Relaxed structures from a DFT study of the bcc Mo(110) / 2.6 O atoms per nm² / fcc Cu(111) junction

They can include metastable forms and reference structures, such as a clean host or a free molecule. Learned potentials proposed many of the starting structures, and made any amorphous part.

One of the parted halves (Cu70), relaxed in r2SCAN with the first 28 atoms held:
70
Lattice="6.7783 0 0 -0.1807 11.4159 0 0 0 33" pbc="T T F"
Cu 3.404 0.117 23.866
Cu 0.97 0.932 23.866
Cu 5.315 1.747 23.866
Cu 2.881 2.563 23.866
Cu 0.448 3.378 23.866
Cu 4.792 4.194 23.866
Cu 2.358 5.009 23.866
Cu -0.075 5.825 23.866
Cu 4.269 6.64 23.866
Cu 1.836 7.455 23.866
Cu 6.18 8.271 23.866
Cu 3.746 9.086 23.866
Cu 1.313 9.902 23.866
Cu 5.657 10.717 23.866
Cu 6.318 0.697 25.931
Cu 3.884 1.513 25.931
Cu 1.45 2.328 25.931
Cu 5.795 3.144 25.931
Cu 3.361 3.959 25.931
Cu 0.928 4.774 25.931
Cu 5.272 5.59 25.931
Cu 2.838 6.405 25.931
Cu 0.405 7.221 25.931
Cu 4.749 8.036 25.931
Cu 2.316 8.851 25.931
Cu -0.118 9.667 25.931
Cu 4.226 10.482 25.931
Cu 1.793 11.298 25.931
Cu 3.348 0.013 17.721
Cu 0.914 0.828 17.72
Cu 5.259 1.644 17.722
Cu 2.827 2.46 17.721
Cu 0.393 3.274 17.723
Cu 4.738 4.09 17.724
Cu 2.305 4.904 17.725
Cu 6.648 5.72 17.724
Cu 4.214 6.536 17.723
Cu 1.78 7.351 17.722
Cu 6.125 8.167 17.723
Cu 3.691 8.982 17.721
Cu 1.258 9.797 17.722
Cu 5.601 10.613 17.722
Cu 6.263 0.593 19.762
Cu 3.829 1.407 19.763
Cu 1.399 2.224 19.762
Cu 5.741 3.039 19.764
Cu 3.31 3.854 19.765
Cu 0.874 4.669 19.763
Cu 5.219 5.487 19.764
Cu 2.783 6.3 19.764
Cu 0.352 7.116 19.764
Cu 4.694 7.931 19.763
Cu 2.262 8.747 19.763
Cu 6.605 9.562 19.762
Cu 4.172 10.377 19.763
Cu 1.738 11.193 19.762
Cu 4.834 0.354 21.814
Cu 2.399 1.17 21.816
Cu 6.745 1.986 21.814
Cu 4.312 2.799 21.817
Cu 1.877 3.617 21.816
Cu 6.221 4.432 21.815
Cu 3.789 5.247 21.816
Cu 1.355 6.063 21.817
Cu 5.7 6.877 21.817
Cu 3.265 7.693 21.816
Cu 0.83 8.51 21.815
Cu 5.175 9.323 21.816
Cu 2.741 10.139 21.816
Cu 0.307 10.955 21.815
